Relaxed structures: Pt3Au on amorphous HfSiO4

The learned potential PET-MAD made the oxide and the electrode by melting and quenching. DFT then relaxed the atoms toward forces of 0.1 eV/Å.

A periodic stack of oxide and electrode (Au20Hf19O76Pt58Si19), relaxed in r2SCAN:
192
Lattice="10.5 0 0 0 10.5 0 0 0 27.4344" pbc="T T T"
Si 0.286 1.201 0.124
O 7.757 6.58 0.109
O 1.76 0.517 0.425
O 7.167 2.081 0.528
O 2.505 8.452 0.649
O 6.132 8.68 0.558
O 0.619 5.772 0.961
O 8.988 8.58 1.035
Hf 0.31 7.708 1.089
Si 7.5 7.874 1.067
Hf 6.158 0.461 1.164
O 4.255 6.062 1.203
O 9.839 0.978 1.366
O 6.295 4.535 1.719
O 4.212 0.546 1.806
O 9.333 4.009 2.015
Hf 2.552 9.859 2.195
Hf 7.548 3.219 2.343
Si 4.834 5 2.258
Si 10.463 5.101 2.281
O 7.476 10.234 2.318
O 3.917 3.666 2.517
O 0.668 9.213 2.466
O 7.265 7.324 2.578
O 6.106 1.807 2.891
O 9.767 6.541 2.852
Hf 9.34 10.218 2.958
Hf 4.231 1.953 3.35
O 1.108 4.735 3.333
O 3.494 8.618 3.377
O 2.442 0.758 3.746
O 4.981 5.71 3.692
Si 8.473 7.227 3.664
O 8.974 8.649 4.138
O 7.419 3.792 4.271
O 9.504 0.999 4.441
O 8.037 6.294 4.882
O 1.85 7.235 4.894
Si 3.172 8.171 4.906
Hf 1.454 5.338 5.172
Si 4.62 5.749 5.263
Si 2.715 0.596 5.393
O 4.013 1.614 5.42
Si 7.387 4.915 5.414
O 10.42 3.58 5.473
O 3.305 4.847 5.571
O 4.36 7.313 5.614
O 3.01 9.555 5.752
O 5.912 5.174 6.039
O 1.454 1.089 6.224
Hf 10.102 1.617 6.191
O 8.284 4.533 6.726
Si 9.897 4.357 6.842
O 0.302 5.674 6.82
Au 7.336 2.229 7.536
Pt 4.579 2.018 7.572
O 10.206 3.118 7.834
Pt 8.78 10.444 7.985
Pt 6.1 0.052 8.422
Au 5.133 4.271 8.918
Au 3.035 0.663 9.28
Au 2.572 3.507 9.299
Au 0.34 0.681 9.547
Au 0.718 6.136 9.548
Pt 9.996 8.601 9.507
Pt 4.698 8.753 9.546
Au 3.382 6.257 9.613
Pt 2.088 8.656 9.551
Pt 7.608 3.865 9.834
Pt 7.39 8.847 9.838
Pt 10.285 3.55 9.905
Pt 8.632 6.328 10.001
Pt 6.069 6.471 10.027
Pt 5.456 1.876 10.137
Pt 8.181 1.261 10.204
Pt 1.718 2.305 11.616
Pt 1.962 10.206 11.754
Pt 4.621 10.298 11.771
Au 1.913 4.926 11.871
Pt 2.048 7.599 11.984
Pt 9.913 7.63 12.04
Au 4.518 4.91 12.113
Pt 9.775 4.99 12.098
Pt 4.668 7.634 12.077
Au 9.806 10.256 12.091
Pt 9.644 2.359 12.248
Pt 7.281 7.684 12.244
Au 7.123 5.022 12.276
Pt 7.165 10.263 12.27
Pt 4.308 2.281 12.402
Pt 6.988 2.375 12.362
Pt 2.343 1.214 13.899
Pt 3.54 9.232 13.928
Au 0.909 3.515 14.198
Au 0.874 6.444 14.162
Au 0.8 9.323 14.207
Pt 8.58 6.425 14.305
Pt 8.366 1.165 14.422
Pt 8.496 3.795 14.363
Au 3.598 6.301 14.353
Pt 8.458 9.047 14.391
Au 5.899 7.796 14.63
Pt 5.827 10.47 14.643
Pt 3.591 3.479 14.685
Pt 5.999 2.564 14.908
Pt 6.255 5.168 15.114
Au 3.488 0.482 16.126
Pt 9.849 2.543 16.241
Pt 10.116 5.111 16.152
Au 2.405 8.168 16.177
Pt 9.941 7.801 16.303
Pt 9.867 10.437 16.265
Pt 2.311 4.996 16.447
Pt 7.202 7.842 16.893
Pt 7.287 0.024 16.977
Pt 4.691 6.584 17.021
Au 4.723 3.783 17.211
Pt 7.335 2.681 17.278
Pt 1.246 1.349 17.533
Pt 6.944 5.313 17.617
Pt 5.09 9.183 17.642
Pt 5.246 1.301 18.053
Pt 0.96 6.589 18.144
Au 0.851 9.279 18.518
Pt 9.332 5.241 18.558
Pt 8.974 8.005 18.691
Pt 9.551 2.733 18.813
Pt 3.178 7.836 18.826
Pt 3.069 5.156 18.932
Pt 9.044 0.2 19.006
Pt 3.034 2.578 18.976
Pt 3.181 10.475 18.97
O 6.745 5.575 19.711
O 7.383 8.243 20.084
Pt 0.885 1.286 20.153
Si 7.314 6.746 20.699
O 3.278 5.212 21.066
Hf 7.575 9.995 21.159
O 6.389 3.259 21.349
Hf 5.296 4.905 21.283
O 8.816 6.43 21.264
O 0.343 8.397 21.412
O 5.715 10.449 21.407
O 0.77 5.808 21.478
O 6.198 6.59 21.841
Si 10.225 6.959 21.806
O 8.163 1.272 22.068
Si 2.055 5.113 22.14
O 3.296 9.609 22.196
O 1.44 1.089 22.269
Si 4.545 0.102 22.503
Hf 10.078 2.053 22.507
Si 7.375 2.718 22.48
O 1.656 3.594 22.471
O 8.775 3.561 22.632
Hf 1.38 9.6 22.607
O 4.047 1.629 22.748
O 8.074 8.768 22.663
O 4.876 4.772 23.2
O 2.401 5.907 23.534
O 10.055 7.151 23.479
O 10.115 0.105 23.578
Hf 2.528 2.303 23.79
O 6.648 2.461 23.883
Si 8.573 7.883 23.903
O 5.174 10.161 23.977
O 0.242 2.582 24.429
O 7.758 6.615 24.408
O 1.644 8.739 24.408
Hf 4.226 5.106 24.959
Hf 1.213 6.673 25.038
Si 9.405 10.413 25.034
O 2.934 0.638 25.121
O 8.885 8.883 25.143
O 3.117 3.526 25.164
Si 4.479 0.046 25.368
O 8.301 0.955 25.438
O 0.266 5.026 25.511
Si 10.194 3.53 25.669
Hf 6.913 2.329 25.832
O 8.549 3.771 25.841
O 5.867 4.112 25.91
O 5.492 6.575 25.929
Hf 7.29 5.576 25.973
O 2.959 6.541 26.015
O 0.078 0.151 26.205
O 4.005 9.238 26.214
Hf 1.931 9.537 26.304
O 5.458 0.884 26.357
O 0.579 7.948 26.55
O 0.237 2.707 26.98
Hf 4.363 7.457 27.289

A periodic stack of oxide and electrode (Au20Hf19O76Pt58Si19), relaxed in r2SCAN:
192
Lattice="10.5 0 0 0 10.5 0 0 0 27.1869" pbc="T T T"
Hf 10.015 4.191 0.017
O 8.891 0.532 0.267
O 1.455 3.829 0.324
O 2.638 9.908 0.282
O 5.263 0.316 0.365
O 1.807 7.04 0.397
O 3.895 4.788 0.498
O 7.59 8.293 0.886
Hf 5.777 8.909 0.876
O 3.505 2.127 0.97
Si 2.87 3.673 1.046
Hf 1.233 8.873 1.111
Hf 8.69 6.799 1.479
Si 9.597 1.006 1.627
O 9.807 2.601 1.631
O 6.146 3.213 1.803
O 0.481 0.216 1.938
O 9.712 5.001 1.996
O 7.06 5.761 1.984
Hf 5.199 1.576 2.108
O 4.562 8.038 2.213
O 10.12 7.923 2.543
O 2.732 3.888 2.638
O 6.362 10.368 2.562
Si 6.562 4.462 2.789
O 8.751 0.753 2.988
O 2.357 9.334 2.988
Si 3.649 8.402 3.445
Hf 9.68 3.664 3.489
O 7.759 3.849 3.698
O 5.294 4.851 3.741
Si 7.568 10.317 3.65
O 8.056 8.778 3.862
Hf 1.222 0.244 3.984
O 4.878 1.717 4.038
O 1.083 2.321 3.988
Si 2.019 3.708 4.047
Si 9.598 8.265 4.082
O 0.828 4.801 4.239
O 2.973 7.164 4.252
O 4.493 9.285 4.507
O 10.415 9.516 4.688
O 7.285 0.552 5.042
O 9.636 6.942 4.986
O 3.184 3.838 5.148
Si 4.678 4.547 5.201
O 2.411 0.083 5.493
O 9.593 3.792 5.7
Hf 5.846 1.614 5.815
Si 3.135 6.891 5.857
Si 3.734 9.754 5.87
O 4.455 5.952 6.012
O 5.647 3.605 6.056
Hf 10.437 5.554 6.143
O 1.85 6.145 6.444
O 3.37 8.332 6.603
O 4.708 0.231 6.665
Pt 9.033 3.154 7.701
Pt 9.173 0.584 8.235
Pt 8.761 5.819 8.203
Pt 8.956 8.493 8.335
Au 6.313 4.533 8.413
Au 3.029 4.757 8.381
Au 6.451 7.218 8.412
Au 1.182 1.793 8.476
Pt 6.799 1.924 8.499
Pt 6.674 9.832 8.53
Au 3.979 2.155 8.84
Pt 0.908 9.558 8.753
Pt 0.422 4.365 9.045
Pt 0.512 7.002 9.037
Au 3.872 9.355 9.013
Au 4.151 6.916 10.09
Pt 9.152 2.888 10.393
Pt 2.457 0.446 10.742
Pt 7.804 0.427 10.7
Pt 10.35 0.422 10.748
Au 5.18 0.522 10.7
Pt 4.208 4.295 10.698
Pt 1.841 3.012 10.925
Pt 6.516 3.051 10.939
Pt 9.305 5.632 10.926
Pt 6.555 5.731 10.88
Pt 1.939 8.316 10.89
Pt 9.417 8.326 10.922
Pt 6.383 8.441 10.901
Pt 1.762 5.666 10.973
Pt 8.086 1.808 12.946
Pt 0.172 1.791 12.954
Pt 0.195 4.368 12.985
Pt 8.073 4.372 12.964
Pt 0.189 7.001 13.024
Pt 5.482 7.014 13.043
Pt 8.094 6.983 13.017
Pt 0.183 9.624 13.017
Pt 2.777 1.74 13.076
Au 5.429 1.762 13.098
Pt 2.821 4.38 13.113
Pt 5.448 4.41 13.107
Pt 2.826 7.016 13.065
Pt 2.796 9.624 13.071
Pt 5.414 9.621 13.114
Au 8.047 9.631 13.056
Pt 0.191 0.463 15.281
Pt 0.18 3.09 15.275
Pt 8.048 3.094 15.305
Pt 0.182 5.695 15.328
Pt 8.059 5.683 15.35
Pt 0.195 8.311 15.326
Pt 2.808 0.461 15.374
Au 8.039 0.461 15.418
Pt 2.809 3.076 15.384
Pt 5.431 3.066 15.439
Pt 2.816 5.705 15.372
Pt 5.437 5.707 15.383
Pt 2.809 8.324 15.356
Pt 5.414 8.336 15.415
Pt 5.398 0.447 15.461
Au 8.053 8.301 15.487
Pt 2.804 1.749 17.718
Au 0.169 1.81 17.712
Pt 8.05 1.851 17.735
Pt 0.119 4.421 17.675
Pt 5.437 4.433 17.741
Pt 8.02 4.424 17.688
Pt 2.808 7.041 17.697
Pt 5.376 6.996 17.742
Pt 2.811 9.641 17.692
Au 2.777 4.4 17.833
Au 0.194 9.656 17.767
Au 5.431 1.804 17.939
Au 0.172 7.017 17.854
Au 8 7.021 18.007
Au 5.412 9.625 17.955
Au 8.054 9.703 18.063
O 0.427 0.95 20.307
O 1.167 8.809 20.462
O 10.415 3.619 20.628
O 7.895 4.587 20.945
O 10.054 6.244 20.935
O 4.99 2.775 20.964
Si 0.563 10.105 21.202
Si 0.632 2.302 21.253
O 2.267 2.491 21.279
Si 9.454 4.782 21.318
O 9.66 9.353 21.718
Si 3.771 2.16 21.839
Hf 6.145 4.174 21.821
Hf 0.667 7.502 21.969
O 3.94 0.57 22.099
O 4.884 5.612 22.175
O 2.678 7.984 22.419
O 10.34 1.805 22.578
O 1.404 10.334 22.608
O 9.675 4.649 22.939
O 1.541 5.747 22.869
O 3.993 2.959 23.261
Hf 3.511 6.404 23.334
O 7.098 10.408 23.295
Hf 8.695 9.197 23.42
Hf 3.347 9.704 23.365
O 7.492 7.625 23.518
O 6.855 3.778 23.568
O 1.386 3.305 23.745
Si 0.592 4.675 23.727
O 10.318 7.834 23.841
O 4.81 7.995 23.889
Hf 0.864 1.415 24.275
Si 6.276 7.661 24.596
O 9.575 0.032 24.762
Si 6.439 0.057 24.751
O 4.826 0.225 24.779
Si 3.7 3.336 24.815
O 3.538 4.973 24.894
O 2.294 10.467 24.872
O 2.403 7.227 25.061
O 0.331 5.15 25.257
O 6.219 6.192 25.304
Hf 6.629 4.219 25.432
O 7.337 1.189 25.54
O 2.635 2.321 25.515
O 6.715 9.055 25.464
O 5.048 3.03 25.691
Hf 0.463 7.231 25.721
O 10.087 2.19 25.789
Si 8.927 1.03 25.911
Hf 3.582 0.738 26.445
O 8.152 3.843 26.535
Hf 3.454 6.427 26.649
O 4.754 7.827 26.769
O 0.015 8.816 26.79
O 9.541 6.256 26.973

A periodic stack of oxide and electrode (Au20Hf19O76Pt58Si19), relaxed in r2SCAN:
192
Lattice="10.5 0 0 0 10.5 0 0 0 27.0783" pbc="T T T"
Hf 1.325 2.082 0.257
O 3.425 5.416 0.298
O 9.909 1.872 0.4
Hf 0.189 6.63 0.795
Si 2.435 9.241 0.821
O 8.311 9.878 0.809
O 1.6 7.91 1.139
O 5.481 7.3 1.185
Si 5.343 8.907 1.338
O 1.494 0.023 1.367
O 9.083 7.341 1.434
O 3.805 9.264 1.672
O 7.712 2.764 1.846
O 2.372 2.585 1.898
O 0.436 5.01 1.917
Hf 4.494 5.791 1.856
O 4.917 3.629 2.034
Si 6.488 3.531 2.589
Hf 8.404 8.842 2.583
O 6.291 9.366 2.562
Si 3.714 2.595 2.722
O 6.63 5.17 2.775
O 4.581 1.265 2.88
Si 0.825 10.482 2.95
O 10.261 9.304 3.076
O 0.067 1.378 3.213
O 3.335 6.388 3.28
Si 0.149 5.052 3.498
Hf 8.785 2.03 3.728
O 9.039 4.847 3.736
O 7.925 0.288 3.791
O 7.847 7.318 3.883
O 2.1 10.257 3.911
O 6.615 2.774 4.011
Si 7.668 5.753 4.025
O 0.76 6.457 4.048
Hf 5.844 0.358 4.084
O 3.453 3.329 4.136
O 0.836 3.844 4.338
Si 2.316 6.595 4.547
O 4.582 9.462 4.609
Si 3.036 9.523 5.022
Si 2.259 3.8 5.158
O 2.492 8.015 5.268
O 7.045 5.119 5.366
O 8.591 2.426 5.642
O 2.575 5.351 5.564
O 5.63 1.311 5.878
Hf 6.754 3.328 6.197
O 2.256 2.751 6.355
O 2.97 10.46 6.353
O 4.857 3.539 6.771
Au 9.66 0.963 6.869
Hf 3.9 1.738 6.929
Au 8.315 9.179 7.457
Pt 0.602 9.484 7.839
Au 4.637 7.188 8.298
Pt 7.399 6.771 8.414
Pt 3.165 9.605 8.421
Au 5.855 9.666 8.389
Pt 9.733 5.228 8.61
Pt 7.338 4.097 8.742
Au 4.339 4.427 8.67
Pt 1.866 7.186 8.818
Pt 9.662 2.655 9.009
Pt 1.57 4.131 9.159
Pt 9.775 7.738 9.254
Pt 7.144 1.459 9.44
Pt 1.565 1.328 9.55
Pt 4.306 1.393 9.469
Pt 9.494 0.09 9.674
Pt 7.594 8.604 10.463
Au 5.869 6.03 10.616
Pt 1.099 9.199 10.558
Pt 3.233 5.745 10.738
Pt 3.655 8.45 10.7
Pt 5.681 3.207 10.893
Pt 0.601 5.965 10.932
Pt 8.477 6.013 10.914
Pt 3.062 3.029 11.232
Pt 5.596 10.208 11.15
Pt 0.438 3.171 11.4
Au 8.267 3.253 11.393
Pt 3.002 0.351 11.775
Pt 8.097 0.443 11.901
Pt 0.263 0.649 12.04
Pt 9.644 7.964 12.485
Pt 1.915 7.727 12.614
Pt 4.553 7.108 12.787
Au 5.662 1.508 13.038
Pt 6.733 8.67 12.954
Au 4.633 4.313 13.128
Au 1.918 4.904 13.162
Au 9.651 5.004 13.201
Au 6.976 5.734 13.184
Au 8.321 2.337 13.998
Pt 0.66 2.446 13.953
Pt 0.72 9.687 14.133
Pt 8.592 10.02 14.388
Au 3.381 10.073 14.385
Au 3.284 2.27 14.451
Pt 0.475 7.071 14.778
Pt 8.362 7.409 14.929
Au 3.131 7.465 15.057
Pt 6.05 10.233 15.092
Pt 5.771 7.553 15.239
Pt 5.892 2.379 15.513
Pt 8.221 4.748 15.516
Pt 5.637 4.939 15.605
Pt 0.317 4.461 15.676
Au 2.965 4.779 15.653
Pt 10.24 0.939 15.845
Pt 10.025 8.922 16.579
Pt 8.356 2.45 16.737
Pt 1.653 2.292 16.898
Pt 3.987 1.302 17.094
Au 1.998 9.89 17.132
Pt 9.645 6.461 17.206
Pt 7.291 8.805 17.196
Pt 4.598 9.206 17.179
Pt 1.702 7.143 17.288
Pt 6.943 6.286 17.519
Pt 4.308 6.608 17.493
Pt 6.437 0.732 17.629
Pt 6.275 3.67 17.916
Pt 8.965 0.177 18.127
Au 3.691 3.906 18.107
Pt 1.054 4.683 18.131
Pt 10.224 2.398 18.598
Au 8.671 4.552 18.776
Pt 7.71 2.07 19.552
O 1.605 5.099 20.144
O 0.914 8.066 20.243
Si 0.943 6.507 20.674
O 3.669 0.013 20.819
O 9.042 9.294 20.833
O 6.362 9.443 20.775
O 9.893 6.116 20.855
O 1.004 10.429 21.192
O 2.165 2.308 21.288
Si 0.114 9.082 21.276
Si 4.828 9.496 21.401
Si 2.38 0.722 21.537
O 4.329 7.971 21.477
Si 7.668 8.808 21.556
O 7.138 4.311 21.84
O 7.617 7.216 21.961
O 9.89 3.441 22.106
Hf 1.698 4.101 22.076
O 1.818 6.472 22.093
O 3.676 4.729 22.187
Hf 8.729 5.338 22.219
O 8.176 1.371 22.645
O 5.669 2.123 22.834
Hf 5.436 4.022 22.822
O 10.477 8.41 22.758
O 5.028 10.08 22.91
Hf 3.865 6.814 23.015
Si 9.381 2.276 23.132
O 7.478 9.306 23.125
O 2.59 0.615 23.226
O 0.137 1.317 23.452
O 0.195 5.289 23.459
O 5.636 5.945 23.538
Hf 6.623 0.662 23.681
O 2.557 8.405 23.684
O 2.014 3.149 23.927
Hf 0.962 7.177 23.961
Si 1.57 1.584 24.115
Hf 6.965 7.465 24.081
O 8.322 5.895 24.194
O 2.649 5.993 24.522
O 5.007 8.1 24.483
O 8.977 2.98 24.608
Hf 3.77 9.667 24.648
O 4.712 3.696 24.836
O 4.891 0.928 25.1
Hf 9.746 4.796 25.301
O 7.61 0.574 25.607
O 1.584 1.072 25.615
Hf 2.9 4.454 25.737
O 7.668 8.385 25.684
O 0.131 6.638 25.825
Si 4.843 2.373 25.854
O 1.007 3.941 26.31
O 2.83 9.348 26.359
O 3.427 2.598 26.611
Si 7.426 9.719 26.564
O 6.156 2.596 26.724
Hf 8.177 2.477 26.8
O 8.6 4.408 26.805
O 5.836 9.639 27.048

A periodic stack of oxide and electrode (Au20Hf19O76Pt58Si19), relaxed in r2SCAN:
192
Lattice="10.5 0 0 0 10.5 0 0 0 26.8865" pbc="T T T"
O 9.341 2.128 0.06
Si 0.397 1.894 0.392
O 3.529 10.245 0.397
Hf 4.936 1.68 0.497
O 9.843 6.8 0.456
O 0.648 0.293 0.566
O 6.692 2.576 0.575
O 1.86 4.863 0.908
Si 8.213 2.81 0.997
O 8.567 4.36 1.121
O 7.052 7.553 1.182
Hf 1.07 6.63 1.306
O 9.492 9.123 1.575
O 1.644 8.739 1.727
O 6.055 0.296 1.785
Si 3.219 9.428 1.774
O 0.768 2.511 1.874
Si 0.355 9.872 1.874
O 3.737 2.092 2.016
O 4.099 5.237 1.96
Hf 8.467 6.127 1.975
O 4.322 8.295 1.982
Hf 2.634 3.581 2.318
O 8.389 1.865 2.432
Si 6.971 1.053 2.872
O 10.293 6.098 2.86
O 3.057 10.363 3.063
Hf 5.927 8.369 3.201
O 0.367 0.141 3.273
O 7.526 5.064 3.404
Si 3.911 5.72 3.528
O 2.298 6.21 3.542
O 7.943 7.641 3.593
O 6.209 2.157 3.74
O 7.419 10.282 3.833
Hf 10.449 2.022 3.934
O 1.385 3.573 3.974
O 5.082 6.72 3.976
O 3.774 4.201 4.172
O 4.993 9.486 4.524
O 9.537 3.827 4.634
Si 3.637 10.37 4.58
Hf 0.64 5.434 4.656
Si 8.14 4.682 4.805
Si 8.798 7.731 4.978
O 10.353 8.198 5.034
O 3.903 1.389 5.106
O 9.322 0.603 5.356
O 8.924 6.1 5.424
Si 7.85 10.395 5.438
O 1.143 1.584 5.509
O 2.522 9.657 5.542
Hf 5.756 2.359 5.634
Hf 2.639 3.167 5.809
O 7.094 3.945 5.77
O 7.96 8.819 5.883
Hf 0.573 9.997 5.919
O 1.691 4.893 6.171
O 6.804 0.784 6.265
O 4.388 3.372 6.631
Au 3.849 9.383 7.49
Au 6.254 5.071 7.604
Au 9.571 4.858 7.753
Pt 0.074 9.454 8.345
Au 2.557 3.426 8.947
Au 2.622 6.198 8.893
Au 0.068 6.932 9.192
Au 7.871 6.458 9.299
Pt 3.982 0.926 9.394
Pt 6.585 0.918 9.375
Pt 9.222 0.973 9.403
Au 7.818 3.442 9.374
Pt 1.392 0.934 9.45
Pt 8.041 9.127 9.479
Pt 0.033 3.299 9.589
Pt 5.118 3.453 9.593
Pt 5.154 6.247 9.615
Pt 2.393 8.838 9.616
Pt 5.331 8.893 9.576
Au 1.301 4.94 11.464
Au 9.164 4.941 11.525
Pt 3.911 4.892 11.627
Pt 6.522 4.9 11.644
Pt 3.882 7.518 11.648
Pt 6.536 7.543 11.648
Pt 1.261 7.589 11.641
Pt 9.149 7.617 11.581
Pt 3.903 2.271 11.687
Pt 6.533 2.264 11.696
Pt 3.888 10.128 11.716
Pt 6.53 10.143 11.721
Pt 1.284 2.283 11.764
Pt 9.161 2.279 11.783
Pt 1.265 10.178 11.822
Pt 9.165 10.189 11.787
Pt 3.867 0.947 13.979
Pt 6.5 0.956 13.98
Pt 3.858 3.569 13.986
Pt 6.502 3.572 13.969
Au 1.246 6.175 14.026
Pt 3.878 6.187 14.006
Pt 6.463 6.191 13.995
Au 9.095 6.205 13.993
Pt 3.868 8.812 14.002
Pt 6.486 8.814 13.984
Pt 1.243 3.513 14.072
Pt 9.113 3.526 14.074
Pt 1.257 8.825 14.111
Pt 9.103 8.845 14.064
Pt 1.246 0.938 14.231
Pt 9.129 0.95 14.176
Pt 5.172 2.312 15.923
Pt 5.1 10.175 16.042
Pt 7.735 4.787 16.115
Pt 7.918 10.158 16.138
Pt 2.524 4.614 16.239
Pt 10.385 4.684 16.152
Pt 5.119 4.872 16.186
Pt 5.109 7.486 16.171
Pt 7.758 7.487 16.188
Pt 2.341 10.081 16.221
Pt 2.503 7.415 16.262
Au 10.379 7.66 16.428
Pt 1.26 2.134 16.649
Pt 8.984 2.154 16.575
Au 10.366 10.288 17.075
Pt 3.615 1.335 17.735
Pt 6.599 1.275 17.791
Pt 6.489 8.993 18.023
Au 1.144 5.993 18.301
Au 9.004 6.064 18.333
Au 3.731 9.004 18.301
Pt 7.644 3.643 18.422
Pt 5.052 3.631 18.467
Au 6.392 6.252 18.515
Au 3.752 6.2 18.552
Au 10.27 3.434 18.686
Pt 2.422 3.582 18.683
O 0.283 8.131 19.91
O 8.485 9.492 20.352
O 6.922 1.073 20.453
O 5.075 2.982 20.53
Si 9.944 9.156 20.878
O 2.083 3.184 21.099
Si 6.419 2.401 21.241
O 0.707 5.693 21.228
Si 0.85 7.264 21.215
Si 7.296 10.197 21.213
O 6.024 9.18 21.262
O 7.615 3.439 21.533
O 0.335 10.331 21.483
O 2.112 8.03 21.802
O 3.267 0.517 22.01
Hf 3.675 2.445 22.009
O 9.995 7.939 22.115
O 3.545 4.81 22.433
Hf 1.464 4.434 22.597
O 4.825 7.142 22.573
O 7.806 0.027 22.703
O 5.751 2.004 22.705
Si 5.901 8.342 22.655
Hf 1.878 9.884 22.659
O 7.341 7.71 22.964
Si 4.568 5.707 23.274
Hf 7.613 3.973 23.445
O 0.314 3.102 23.603
O 5.917 4.952 23.666
O 9.008 5.298 23.714
O 2.748 2.84 23.81
Hf 9.005 7.217 23.829
O 5.444 9.436 23.795
O 1.28 6.169 23.932
O 1.393 0.582 24.199
Hf 6.886 0.713 24.355
Si 1.369 2.179 24.434
O 2.654 8.575 24.403
O 7.715 2.451 24.612
O 3.758 6.08 24.709
Si 2.324 7 24.804
O 10.048 8.422 25.045
Hf 4.184 9.546 25.419
O 5.096 0.837 25.491
O 7.695 7.298 25.628
O 7.787 10.167 25.771
O 1.285 2.433 26.053
O 5.208 8.155 26.219
O 2.281 6.948 26.44
Hf 8.889 8.752 26.546
O 4.027 3.372 26.631
Si 6.391 7.133 26.601
O 5.792 5.666 26.682
Hf 3.858 5.235 26.786
